Relaxed structures: Fm-3m Ar(111) on R-3m AgInO2(01-12)

7 cells of Ar(111) on 4 of AgInO2(01-12), with [1-21] along [2-1-10]; the film is strained by +3.3% and +2.8% in the plane and −2.5% along its normal. The learned potential PET-MAD placed the film on the substrate, for up to three pairs of terminations. DFT then relaxed up to 6 Å on each side of the interface, with the rest of the substrate held and the rest of the film rigid, and the same atoms of each slab alone.

The interface (Ag36Ar49In36O72), relaxed in r2SCAN+rVV10:
193
Lattice="-6.5509 0 0 -3.2755 -13.1633 0 0 0 57.6" pbc="T T F"
O -6.552 -11.112 6.98
O -3.276 -11.112 6.98
O -6.552 -4.53 6.98
O -3.276 -4.53 6.98
In -8.189 -9.994 7.619
In -4.914 -9.994 7.619
In -4.914 -3.412 7.619
In -1.638 -3.412 7.619
Ag -6.55 -13.082 7.672
Ag -3.275 -13.082 7.672
Ag -6.55 -6.5 7.672
Ag -3.275 -6.5 7.672
O -6.551 -8.569 8.082
O -3.276 -8.569 8.082
O -6.551 -1.988 8.082
O -3.276 -1.988 8.082
O -8.188 -10.283 9.751
O -4.913 -10.283 9.751
O -4.913 -3.701 9.751
O -1.638 -3.701 9.751
Ag -8.186 -12.27 10.338
Ag -4.911 -12.27 10.338
In -6.551 -8.967 10.254
In -3.275 -8.967 10.254
Ag -4.911 -5.688 10.338
Ag -1.635 -5.688 10.338
In -6.551 -2.385 10.254
In -3.275 -2.385 10.254
O -8.188 -7.69 10.869
O -4.913 -7.69 10.869
O -4.913 -1.108 10.869
O -1.637 -1.108 10.869
O -6.551 -9.485 12.382
O -3.276 -9.485 12.382
O -6.551 -2.903 12.382
O -3.276 -2.903 12.382
Ag -6.551 -11.472 12.978
Ag -3.275 -11.472 12.978
In -8.189 -8.181 12.978
In -4.913 -8.181 12.978
Ag -6.551 -4.89 12.978
Ag -3.276 -4.89 12.978
In -4.913 -1.599 12.978
In -1.638 -1.599 12.978
O -6.551 -6.877 13.574
O -3.276 -6.877 13.574
O -6.551 -0.296 13.574
O -3.275 -0.296 13.574
O -8.189 -8.67 15.099
O -4.913 -8.67 15.099
O -4.913 -2.088 15.099
O -1.638 -2.088 15.099
Ag -8.189 -10.657 15.695
Ag -4.913 -10.657 15.695
In -6.551 -7.366 15.695
In -3.276 -7.366 15.695
Ag -4.913 -4.075 15.695
Ag -1.638 -4.075 15.695
In -6.551 -0.784 15.695
In -3.276 -0.784 15.695
O -8.189 -12.644 16.291
O -4.913 -12.644 16.291
O -4.913 -6.062 16.291
O -1.638 -6.062 16.291
O -6.551 -7.855 17.816
O -3.275 -7.855 17.816
O -6.551 -1.273 17.816
O -3.275 -1.273 17.816
In -8.189 -13.133 18.412
In -4.913 -13.133 18.412
Ag -6.551 -9.842 18.412
Ag -3.276 -9.842 18.412
In -4.913 -6.551 18.412
In -1.638 -6.551 18.412
Ag -6.551 -3.26 18.412
Ag -3.275 -3.26 18.412
O -6.551 -11.829 19.008
O -3.276 -11.829 19.008
O -6.551 -5.247 19.008
O -3.276 -5.247 19.008
O -8.189 -7.04 20.533
O -4.913 -7.04 20.533
O -4.913 -0.458 20.533
O -1.638 -0.458 20.533
In -6.551 -12.318 21.129
In -3.276 -12.318 21.129
Ag -8.189 -9.027 21.129
Ag -4.913 -9.027 21.129
In -6.551 -5.736 21.129
In -3.276 -5.736 21.129
Ag -4.913 -2.445 21.129
Ag -1.638 -2.445 21.129
O -8.189 -11.014 21.725
O -4.913 -11.014 21.725
O -4.913 -4.432 21.725
O -1.638 -4.432 21.725
O -6.551 -12.806 23.25
O -3.275 -12.806 23.25
O -6.551 -6.225 23.25
O -3.276 -6.225 23.25
In -8.189 -11.503 23.846
In -4.913 -11.503 23.846
Ag -6.551 -8.212 23.846
Ag -3.276 -8.212 23.846
In -4.913 -4.921 23.846
In -1.638 -4.921 23.846
Ag -6.551 -1.63 23.846
Ag -3.276 -1.63 23.846
O -6.551 -10.199 24.442
O -3.276 -10.199 24.442
O -6.551 -3.617 24.442
O -3.275 -3.617 24.442
O -8.189 -11.988 25.969
O -4.913 -11.987 25.968
O -4.913 -5.406 25.968
O -1.638 -5.406 25.968
Ag -8.188 -7.405 26.503
Ag -4.913 -7.405 26.503
Ag -4.914 -0.824 26.504
Ag -1.637 -0.823 26.502
In -6.551 -10.704 26.572
In -3.275 -10.703 26.572
In -6.551 -4.122 26.571
In -3.276 -4.122 26.571
O -8.188 -9.391 27.09
O -4.913 -9.392 27.091
O -4.914 -2.81 27.091
O -1.638 -2.809 27.089
O -6.552 -11.111 28.749
O -3.275 -11.111 28.75
O -6.552 -4.53 28.748
O -3.275 -4.53 28.748
Ag -6.546 -6.598 29.146
Ag -3.279 -6.597 29.146
Ag -6.542 -0.016 29.146
Ag -3.285 -0.016 29.146
In -8.188 -9.694 29.216
In -4.913 -9.694 29.217
In -4.914 -3.114 29.217
In -1.638 -3.111 29.214
O -6.55 -8.566 29.842
O -3.275 -8.565 29.839
O -6.551 -1.984 29.84
O -3.276 -1.984 29.839
Ar -4.899 -4.693 32.086
Ar -4.914 -12.212 32.206
Ar -8.2 -10.478 32.352
Ar -8.148 -6.623 32.402
Ar -4.912 -0.945 32.599
Ar -1.653 -2.899 32.69
Ar -4.871 -8.367 32.782
Ar -6.931 -12.046 35.476
Ar -3.654 -10.258 35.55
Ar -3.584 -6.334 35.548
Ar -6.82 -4.614 35.504
Ar -0.467 -0.789 35.55
Ar -7.041 -8.359 35.599
Ar -3.713 -2.612 35.632
Ar -9.09 -12.008 38.526
Ar -5.814 -10.127 38.526
Ar -2.539 -8.247 38.526
Ar -5.814 -6.367 38.526
Ar -2.539 -4.486 38.526
Ar -5.814 -2.606 38.526
Ar -2.539 -0.725 38.526
Ar -4.723 -12.008 41.44
Ar -7.998 -10.127 41.44
Ar -4.723 -8.247 41.44
Ar -7.998 -6.367 41.44
Ar -4.723 -4.486 41.44
Ar -1.447 -2.606 41.44
Ar -4.723 -0.725 41.44
Ar -6.906 -12.008 44.354
Ar -3.631 -10.127 44.354
Ar -6.906 -8.247 44.354
Ar -3.631 -6.367 44.354
Ar -6.906 -4.486 44.354
Ar -3.631 -2.606 44.354
Ar -0.355 -0.725 44.354
Ar -9.098 -12.01 47.421
Ar -5.822 -10.13 47.421
Ar -2.547 -8.249 47.421
Ar -5.822 -6.369 47.421
Ar -2.547 -4.488 47.421
Ar -5.822 -2.608 47.421
Ar -2.547 -0.727 47.421
Ar -4.727 -12.008 50.441
Ar -8.002 -10.127 50.441
Ar -4.727 -8.247 50.441
Ar -8.002 -6.366 50.441
Ar -4.727 -4.486 50.441
Ar -1.451 -2.605 50.441
Ar -4.727 -0.725 50.441

The strained slab of Fm-3m Ar(111) alone (Ar49), relaxed in r2SCAN+rVV10:
49
Lattice="-6.5509 0 0 -3.2755 -13.1633 0 0 0 32" pbc="T T F"
Ar -5.013 -12.299 6.96
Ar -8.282 -10.429 6.971
Ar -5.016 -8.527 6.988
Ar -1.726 -6.652 6.97
Ar -4.994 -4.76 6.951
Ar -1.736 -2.905 6.991
Ar -5.027 -1.016 6.98
Ar -7.202 -12.289 9.995
Ar -3.938 -10.427 10.008
Ar -7.222 -8.554 9.997
Ar -3.929 -6.654 9.991
Ar -7.208 -4.775 9.989
Ar -3.938 -2.902 9.986
Ar -0.682 -1.013 9.973
Ar -9.094 -11.86 13.134
Ar -5.818 -9.979 13.134
Ar -2.543 -8.099 13.134
Ar -5.818 -6.218 13.134
Ar -2.543 -4.338 13.134
Ar -5.818 -2.458 13.134
Ar -2.543 -0.577 13.134
Ar -4.727 -11.86 16.048
Ar -8.002 -9.979 16.048
Ar -4.727 -8.099 16.048
Ar -8.002 -6.218 16.048
Ar -4.727 -4.338 16.048
Ar -1.451 -2.458 16.048
Ar -4.727 -0.577 16.048
Ar -6.91 -11.86 18.962
Ar -3.635 -9.979 18.962
Ar -6.91 -8.099 18.962
Ar -3.635 -6.218 18.962
Ar -6.91 -4.338 18.962
Ar -3.635 -2.458 18.962
Ar -0.359 -0.577 18.962
Ar -9.101 -11.862 22.029
Ar -5.826 -9.982 22.029
Ar -2.551 -8.101 22.029
Ar -5.826 -6.221 22.029
Ar -2.551 -4.34 22.029
Ar -5.826 -2.46 22.029
Ar -2.551 -0.579 22.029
Ar -4.731 -11.86 25.049
Ar -8.006 -9.979 25.049
Ar -4.731 -8.099 25.049
Ar -8.006 -6.218 25.049
Ar -4.731 -4.338 25.049
Ar -1.455 -2.457 25.049
Ar -4.731 -0.577 25.049
